Relaxed surfaces of Cs2RbTlCu4Ge4Se12 (P4cc)

Miller indices refer to the conventional cell with roughly a = 8.8 Å, c = 19.0 Å. A slab's termination, or an adsorbate's site, needn't be the most stable one. Unless it was free, the lattice is the bulk crystal's, which may come from another functional.

A (100) slab (8 Cs, 16 Cu, 16 Ge, 4 Rb, 48 Se and 4 Tl atoms), relaxed in r2SCAN with the first 46 atoms held:
96
Lattice="8.687 0 0 0 18.8759 0 0 0 32.2702" pbc="T T F"
Se 2.996 6.479 12.494
Se 5.691 15.917 12.494
Se 3.092 0.024 12.604
Se 5.595 9.462 12.604
Cu 5.606 4.767 13.759
Cu 3.081 14.205 13.759
Ge 4.343 1.66 13.881
Cs 0 2.075 13.881
Cs 0 7.679 13.881
Ge 4.343 7.816 13.881
Ge 4.343 11.098 13.881
Cs 0 11.513 13.881
Cs 0 17.117 13.881
Ge 4.343 17.254 13.881
Cu 3.081 4.767 14.002
Cu 5.606 14.205 14.002
Se 5.595 0.024 15.158
Se 3.092 9.462 15.158
Se 5.691 6.479 15.268
Se 2.996 15.917 15.268
Se 3.086 2.957 15.393
Se 5.601 12.395 15.393
Se 1.387 6.479 16.877
Se 7.3 15.917 16.877
Se 1.277 0.024 16.973
Se 7.175 2.957 16.967
Cu 8.565 4.767 16.962
Se 7.41 9.462 16.973
Se 1.512 12.395 16.967
Cu 0.121 14.205 16.962
Tl 4.343 1.07 18.224
Ge 0 1.66 18.224
Rb 4.343 5.052 18.224
Ge 0 7.816 18.224
Tl 4.343 10.508 18.224
Ge 0 11.098 18.224
Rb 4.343 14.49 18.224
Ge 0 17.254 18.224
Se 7.41 0.024 19.476
Se 1.512 2.957 19.482
Cu 0.121 4.767 19.486
Se 1.277 9.462 19.476
Se 7.175 12.395 19.482
Cu 8.565 14.205 19.486
Se 7.3 6.479 19.572
Se 1.387 15.917 19.572
Se 1.216 6.566 8.069
Se 7.471 16.004 8.069
Se 7.392 2.79 8.158
Cu 8.636 4.689 8.225
Se 1.295 12.228 8.158
Cu 0.051 14.127 8.225
Se 7.158 9.376 8.4
Se 1.529 18.814 8.4
Ge 0.182 1.594 9.511
Rb 4.263 5.124 9.541
Ge 8.54 7.756 9.534
Ge 8.505 11.032 9.511
Rb 4.424 14.562 9.541
Ge 0.147 17.194 9.534
Tl 4.566 1.028 9.863
Tl 4.121 10.466 9.863
Cu 0.135 4.705 10.747
Cu 8.552 14.143 10.747
Se 1.619 2.96 10.804
Se 1.104 9.425 10.81
Se 7.068 12.398 10.804
Se 7.583 18.863 10.81
Se 7.255 6.362 10.938
Se 1.432 15.8 10.938
Se 5.612 2.952 12.37
Se 3.075 12.39 12.37
Se 5.534 2.935 20.835
Se 3.153 12.373 20.835
Se 2.946 6.604 20.94
Se 5.741 16.042 20.94
Se 5.751 9.433 21.115
Se 2.936 18.871 21.115
Cu 5.511 4.788 22.174
Cu 3.176 14.226 22.174
Ge 4.194 1.675 22.329
Cu 2.989 4.751 22.264
Ge 4.39 7.836 22.344
Ge 4.493 11.113 22.329
Cu 5.698 14.189 22.264
Ge 4.297 17.274 22.344
Cs 8.479 2.171 22.57
Cs 0.208 11.609 22.57
Cs 0.069 7.553 22.7
Cs 8.618 16.991 22.7
Se 5.455 0.084 23.644
Se 3.231 9.522 23.644
Se 2.981 3.039 23.767
Se 5.592 6.429 23.755
Se 5.706 12.477 23.767
Se 3.095 15.867 23.755

A (100) slab (8 Cs, 16 Cu, 16 Ge, 4 Rb, 48 Se and 4 Tl atoms), relaxed in r2SCAN with the first 52 atoms held:
96
Lattice="8.687 0 0 0 18.8759 0 0 0 33.7539" pbc="T T F"
Se 2.996 6.479 12.494
Se 5.691 15.917 12.494
Se 3.092 0.024 12.604
Se 5.595 9.462 12.604
Cu 5.606 4.767 13.759
Cu 3.081 14.205 13.759
Ge 4.343 1.66 13.881
Cs 0 2.075 13.881
Cs 0 7.679 13.881
Ge 4.343 7.816 13.881
Ge 4.343 11.098 13.881
Cs 0 11.513 13.881
Cs 0 17.117 13.881
Ge 4.343 17.254 13.881
Cu 3.081 4.767 14.002
Cu 5.606 14.205 14.002
Se 5.595 0.024 15.158
Se 3.092 9.462 15.158
Se 5.691 6.479 15.268
Se 2.996 15.917 15.268
Se 3.086 2.957 15.393
Se 5.601 12.395 15.393
Se 1.387 6.479 16.877
Se 7.3 15.917 16.877
Se 1.277 0.024 16.973
Se 7.175 2.957 16.967
Cu 8.565 4.767 16.962
Se 7.41 9.462 16.973
Se 1.512 12.395 16.967
Cu 0.121 14.205 16.962
Tl 4.343 1.07 18.224
Ge 0 1.66 18.224
Rb 4.343 5.052 18.224
Ge 0 7.816 18.224
Tl 4.343 10.508 18.224
Ge 0 11.098 18.224
Rb 4.343 14.49 18.224
Ge 0 17.254 18.224
Se 7.41 0.024 19.476
Se 1.512 2.957 19.482
Cu 0.121 4.767 19.486
Se 1.277 9.462 19.476
Se 7.175 12.395 19.482
Cu 8.565 14.205 19.486
Se 7.3 6.479 19.572
Se 1.387 15.917 19.572
Se 5.601 2.957 21.055
Se 3.086 12.395 21.055
Se 2.996 6.479 21.181
Se 5.691 15.917 21.181
Se 3.092 0.024 21.291
Se 5.595 9.462 21.291
Se 1.124 6.561 8.088
Se 1.26 12.06 8.115
Se 7.379 2.724 8.184
Cu 8.578 4.656 8.267
Se 7.065 9.354 8.392
Se 1.474 18.733 8.467
Ge 8.395 17.124 9.212
Rb 4.159 5.069 9.549
Ge 8.386 10.995 9.512
Cu 1.21 13.861 9.45
Ge 0.181 1.515 9.556
Ge 8.428 7.721 9.551
Rb 4.468 14.691 9.617
Tl 4.847 1.134 9.828
Tl 3.813 10.439 9.812
Se 1.566 2.966 10.822
Cu 0.023 4.658 10.783
Se 6.847 12.329 10.758
Se 1.138 15.682 10.819
Se 0.947 9.414 10.867
Se 7.547 18.865 10.886
Se 7.155 6.332 10.963
Cu 8.088 14.2 11.082
Se 5.618 2.958 12.384
Se 3.072 12.397 12.368
Cu 5.567 4.803 22.408
Cu 3.271 14.241 22.35
Ge 4.412 17.311 22.525
Ge 4.316 1.679 22.559
Cs 8.638 2.014 22.599
Cu 3.058 4.683 22.574
Ge 4.35 7.797 22.562
Ge 4.287 11.046 22.575
Cs 8.653 11.456 22.642
Cs 0.015 7.457 22.728
Cs 0.011 16.738 22.845
Cu 5.599 14.791 23.225
Se 5.619 0.067 23.818
Se 2.995 9.402 23.781
Se 3.055 2.948 24.038
Se 5.602 6.457 23.987
Se 3.284 15.842 23.981
Se 5.205 11.744 24.67
Se 6.765 13.523 24.676

A (210) slab (12 Cs, 24 Cu, 24 Ge, 6 Rb, 72 Se and 6 Tl atoms), relaxed in r2SCAN with the first 58 atoms held:
144
Lattice="18.8759 0 0 0 19.4246 0 0 0 29.9772" pbc="T T F"
Se 12.395 3.858 12.523
Se 0.024 3.644 12.623
Se 6.479 3.785 12.66
Cu 14.205 2.616 13.15
Se 2.957 5.969 13.227
Cu 4.767 2.398 13.258
Cu 14.205 8.844 13.344
Se 15.917 5.945 13.38
Se 9.462 6.079 13.435
Cu 4.767 8.953 13.562
Se 9.462 1.36 13.765
Se 2.957 1.152 13.876
Se 15.917 1.305 13.9
Ge 1.66 7.77 14.017
Ge 7.816 7.77 14.017
Ge 11.098 7.77 14.017
Ge 17.254 7.77 14.017
Tl 1.07 17.482 14.017
Rb 5.052 17.482 14.017
Tl 10.508 17.482 14.017
Rb 14.49 17.482 14.017
Se 15.917 14.235 14.135
Se 2.957 14.388 14.159
Se 9.462 14.18 14.269
Cu 4.767 6.587 14.473
Se 9.462 9.46 14.6
Cu 14.205 6.695 14.691
Se 15.917 9.595 14.655
Se 2.957 9.571 14.808
Cu 4.767 13.141 14.777
Cu 14.205 12.924 14.885
Se 6.479 11.754 15.375
Se 0.024 11.895 15.412
Se 12.395 11.682 15.511
Se 0.024 7.222 15.719
Se 6.479 7.185 15.86
Se 12.395 7.321 15.933
Se 12.395 0.449 15.987
Cs 2.075 3.885 15.96
Cs 7.679 3.885 15.96
Cs 11.513 3.885 15.96
Cs 17.117 3.885 15.96
Ge 1.66 13.597 15.96
Ge 7.816 13.597 15.96
Ge 11.098 13.597 15.96
Ge 17.254 13.597 15.96
Se 6.479 0.585 16.059
Se 0.024 0.548 16.2
Se 12.395 15.512 16.408
Se 0.024 15.299 16.508
Se 6.479 15.44 16.545
Cu 14.205 14.27 17.034
Cu 4.767 14.053 17.143
Se 2.957 17.623 17.112
Cu 14.205 1.075 17.229
Se 15.917 17.599 17.265
Se 9.462 17.734 17.32
Cu 4.767 1.183 17.447
Cs 4.286 19.327 8.012
Cs 17.783 0.091 8.306
Se 18.848 16.049 8.411
Cs 9.693 19.223 8.413
Se 6.585 16.403 8.488
Se 12.159 16.523 8.506
Se 2.883 13.798 9.384
Se 15.786 13.906 9.45
Se 9.476 14.008 9.693
Cu 14.01 17.059 9.713
Cu 4.824 16.655 9.946
Ge 1.583 15.587 10.144
Ge 17.182 15.646 10.125
Se 2.833 2.458 10.15
Se 15.993 2.477 10.211
Cs 14.274 5.703 10.271
Ge 7.752 15.595 10.332
Ge 11.022 15.754 10.382
Se 9.456 2.775 10.454
Se 15.975 17.593 10.713
Cu 4.575 14.328 10.781
Cu 14.176 14.739 10.818
Se 2.857 17.456 10.813
Cu 14.202 1.247 10.924
Cu 4.72 1.462 10.967
Se 6.594 0.175 11.156
Se 9.282 17.24 11.176
Se 12.276 0.092 11.302
Se 18.856 0.174 11.664
Se 18.808 15.041 11.839
Ge 7.822 1.986 12.045
Ge 11.068 1.975 12.041
Cs 7.62 11.626 12
Cs 16.969 11.68 11.973
Cs 11.634 11.801 12.026
Ge 1.629 1.892 12.063
Ge 17.284 1.938 12.12
Se 12.374 8.316 12.108
Cs 2.099 11.617 12.085
Se 6.343 14.866 12.08
Se 6.478 8.325 12.187
Se 12.417 15.191 12.193
Se 0.008 8.344 12.328
Tl 10.486 9.745 17.548
Tl 1.12 9.788 17.551
Se 9.463 12.983 17.625
Rb 14.484 9.795 17.827
Se 2.934 12.845 17.78
Se 15.955 13.03 17.811
Rb 5.133 9.711 17.852
Ge 7.793 19.349 17.886
Ge 1.638 19.372 17.88
Ge 11.088 19.384 17.865
Ge 17.241 19.404 17.878
Se 15.852 6.574 17.956
Se 2.954 6.78 17.958
Se 9.434 6.518 18.221
Cu 4.8 18.197 18.326
Se 9.436 1.714 18.352
Se 15.957 1.859 18.48
Cu 14.122 18.302 18.485
Cu 4.746 5.547 18.636
Se 2.917 1.805 18.655
Cu 14.145 5.337 18.821
Se 18.867 4.374 19.11
Se 6.449 4.135 19.187
Se 12.339 4.049 19.389
Se 0.011 18.924 19.605
Se 6.523 18.719 19.734
Ge 17.207 6.048 19.8
Ge 1.623 6.075 19.765
Se 12.346 18.934 19.792
Ge 7.775 5.939 19.904
Ge 11.03 5.953 19.946
Se 18.848 7.745 20.265
Se 12.319 7.783 20.571
Se 6.512 7.733 20.67
Cu 4.691 6.416 21.018
Cu 14.163 6.543 21.042
Tl 10.501 2.075 21.101
Tl 0.967 2.306 21.073
Rb 5.04 2.045 21.314
Rb 14.47 2.23 21.373
Se 9.395 5.201 21.548
Se 2.809 5.277 21.616
Se 16.025 5.425 21.712

A (110) slab (8 Cs, 16 Cu, 16 Ge, 4 Rb, 48 Se and 4 Tl atoms), relaxed in r2SCAN with the first 24 atoms held:
96
Lattice="12.2852 0 0 0 18.8759 0 0 0 28.6652" pbc="T T F"
Cu 8.407 4.767 12.24
Cu 3.878 14.205 12.24
Se 3.053 0.024 13.049
Se 9.232 9.462 13.049
Se 9.394 2.957 13.22
Se 3.043 6.479 13.195
Se 2.891 12.395 13.22
Se 9.242 15.917 13.195
Tl 0 1.07 14.333
Cs 6.143 2.075 14.333
Rb 0 5.052 14.333
Cs 6.143 7.679 14.333
Tl 0 10.508 14.333
Cs 6.143 11.513 14.333
Rb 0 14.49 14.333
Cs 6.143 17.117 14.333
Se 2.891 2.957 15.445
Se 9.394 12.395 15.445
Se 9.242 6.479 15.471
Se 3.043 15.917 15.471
Se 9.232 0.024 15.616
Se 3.053 9.462 15.616
Cu 3.878 4.767 16.426
Cu 8.407 14.205 16.426
Cs 0.826 3.706 8.25
Cs 11.459 13.144 8.25
Cs 0.247 8.779 8.351
Cs 12.038 18.217 8.351
Se 9.688 2.793 9.25
Se 2.598 12.23 9.25
Se 2.741 6.489 9.43
Se 9.544 15.927 9.43
Se 3.113 0.172 9.503
Se 9.172 9.61 9.503
Cu 10.217 4.713 10.369
Cu 2.069 14.151 10.369
Se 11.277 6.614 11.032
Se 1.009 16.052 11.032
Se 7.565 0.092 11.122
Se 5.035 3.016 11.081
Se 7.391 6.461 11.128
Se 4.72 9.53 11.122
Se 7.25 12.454 11.081
Se 4.894 15.899 11.128
Cu 1.984 5.077 11.177
Ge 9.271 7.863 11.208
Cu 10.301 14.515 11.177
Ge 3.014 17.301 11.208
Ge 9.415 1.645 11.268
Ge 2.992 7.878 11.288
Ge 2.87 11.083 11.268
Ge 9.294 17.315 11.288
Ge 3.092 1.744 11.35
Ge 9.193 11.182 11.35
Se 1.08 2.962 11.576
Se 1.158 9.406 11.577
Se 11.205 12.4 11.576
Se 11.128 18.844 11.577
Cu 4.226 4.8 12.2
Cu 8.059 14.238 12.2
Cu 8.383 4.757 16.69
Cu 3.903 14.195 16.69
Se 7.531 9.431 17.282
Se 4.754 18.869 17.282
Se 1.182 0.017 17.421
Ge 2.946 1.642 17.392
Ge 9.326 1.624 17.434
Se 11.268 2.923 17.386
Se 4.965 6.531 17.363
Ge 2.984 7.802 17.409
Ge 9.367 7.793 17.41
Se 11.104 9.455 17.421
Ge 2.96 11.062 17.434
Ge 9.339 11.08 17.392
Se 1.018 12.361 17.386
Se 7.32 15.969 17.363
Ge 2.918 17.231 17.41
Ge 9.301 17.24 17.409
Se 1.055 6.496 17.531
Se 11.23 15.934 17.531
Se 7.332 2.912 17.551
Se 4.953 12.35 17.551
Cu 2.174 4.686 18.341
Cu 10.34 4.783 18.305
Cu 10.112 14.124 18.341
Cu 1.946 14.221 18.305
Se 3.096 9.431 19.2
Se 9.19 18.869 19.2
Se 3.157 2.89 19.364
Se 9.355 6.536 19.378
Se 9.128 12.328 19.364
Se 2.93 15.974 19.378
Tl 6.071 1.028 19.755
Tl 6.215 10.466 19.755
Rb 6.22 5.026 19.995
Rb 6.065 14.464 19.995

A (201) slab (12 Cs, 24 Cu, 24 Ge, 6 Rb, 72 Se and 6 Tl atoms), relaxed in r2SCAN with the first 89 atoms held:
144
Lattice="8.687 0 0 0 38.7384 0 0 0 32.6554" pbc="T T F"
Se 5.601 19.668 12.423
Se 7.175 0.241 12.671
Cs 0 14.733 12.839
Ge 4.343 14.866 12.87
Ge 0 34.235 12.87
Se 7.175 29.218 13.006
Cu 8.565 2.007 13.073
Se 5.601 9.792 13.254
Se 2.996 23.072 13.335
Se 1.387 3.694 13.374
Cu 8.565 30.982 13.416
Tl 4.343 36.86 13.474
Ge 4.343 18.065 13.606
Ge 0 37.434 13.606
Cs 0 18.469 13.699
Se 2.996 13.253 13.922
Se 1.387 32.631 13.883
Se 7.41 6.58 14.136
Se 5.595 25.955 14.111
Cu 5.606 21.12 14.184
Rb 4.343 2.001 14.367
Cu 3.081 21.066 14.421
Se 5.595 16.184 14.484
Se 3.086 28.865 14.539
Se 7.41 35.559 14.459
Se 1.512 9.439 14.787
Ge 0 4.695 14.986
Cs 0 23.93 14.956
Ge 4.343 24.064 14.986
Se 1.512 38.416 15.122
Cu 0.121 11.205 15.189
Se 3.086 18.989 15.371
Cu 0.121 1.441 15.533
Se 7.3 12.892 15.49
Se 5.691 32.27 15.452
Tl 4.343 7.319 15.59
Ge 0 7.894 15.722
Ge 4.343 27.263 15.722
Cs 0 27.666 15.815
Se 7.3 3.09 16
Se 5.691 22.45 16.038
Se 3.092 35.152 16.227
Se 1.277 15.777 16.252
Cu 3.081 30.318 16.301
Rb 4.343 11.199 16.483
Cu 5.606 30.264 16.538
Se 1.277 6.018 16.575
Se 3.092 25.382 16.6
Se 5.601 38.063 16.656
Se 7.175 18.637 16.904
Ge 0 13.892 17.103
Cs 0 33.128 17.072
Ge 4.343 33.261 17.103
Se 7.175 8.875 17.239
Cu 8.565 20.402 17.306
Se 5.601 28.187 17.487
Se 2.996 2.729 17.568
Cu 8.565 10.639 17.649
Se 1.387 22.089 17.607
Tl 4.343 16.516 17.707
Ge 0 17.091 17.839
Ge 4.343 36.46 17.839
Cs 0 36.864 17.932
Se 1.387 12.288 18.116
Se 2.996 31.648 18.155
Se 5.595 5.611 18.344
Cu 5.606 0.777 18.417
Se 7.41 24.975 18.369
Rb 4.343 20.396 18.599
Cu 3.081 0.723 18.654
Se 7.41 15.216 18.692
Se 5.595 34.579 18.717
Se 3.086 8.522 18.772
Se 1.512 27.834 19.02
Cs 0 3.587 19.189
Ge 4.343 3.721 19.219
Ge 0 23.09 19.219
Se 1.512 18.072 19.355
Cu 0.121 29.6 19.422
Se 3.086 37.385 19.604
Se 5.691 11.927 19.685
Se 7.3 31.287 19.723
Cu 0.121 19.836 19.766
Tl 4.343 25.714 19.823
Ge 4.343 6.92 19.955
Cs 0 7.323 20.048
Ge 0 26.289 19.955
Se 7.3 21.485 20.233
Se 5.691 2.107 20.271
Se 6.717 1.645 8.883
Cs 0.904 38.366 9.223
Se 3.148 4.544 9.265
Se 5.52 7.45 10.023
Cs 8.391 4.821 10.144
Ge 5.872 38.507 10.096
Cu 3.274 2.592 10.384
Se 3.026 10.388 10.398
Se 1.432 29.775 10.407
Cu 5.696 2.25 10.897
Cu 0.135 31.58 10.938
Ge 4.311 5.591 10.992
Se 7.393 33.334 11.146
Se 3.711 0.527 11.214
Se 5.653 13.882 11.222
Cs 8.611 9.05 11.51
Ge 4.256 8.808 11.581
Tl 3.763 27.313 11.747
Ge 0.276 28.39 11.814
Se 3.088 16.768 12.015
Se 0.938 26.267 12.11
Se 1.323 36.098 12.067
Cu 3.041 11.78 12.191
Se 5.686 4.168 12.256
Cu 5.551 11.887 12.335
Rb 4.405 31.559 12.366
Se 2.972 6.953 12.48
Se 2.849 14.63 19.949
Cu 3.008 10.003 20.499
Se 1.236 34.156 20.525
Cu 5.549 9.875 20.643
Se 3.094 5.032 20.827
Se 1.289 24.415 20.774
Rb 4.288 29.831 20.798
Ge 4.028 12.863 21.011
Se 7.276 37.152 21.209
Ge 8.621 32.299 21.402
Se 7.204 27.188 21.516
Cs 8.486 13.359 21.59
Se 5.557 7.867 21.696
Cu 0.202 38.714 21.675
Se 1.749 1.665 21.754
Se 4.374 15.092 21.824
Cu 8.514 29.016 21.887
Tl 4.133 35.481 21.908
Ge 8.617 35.455 22.126
Se 2.779 11.398 22.285
Se 1.207 30.704 22.53
Se 7.982 4.669 22.766
Se 7.23 33.623 22.833
Ge 0.106 2.618 23.088
Rb 4.892 3.108 23.413
Se 1.416 36.228 23.752
Cu 0.289 38.154 24.131
Se 7.904 1.32 24.75
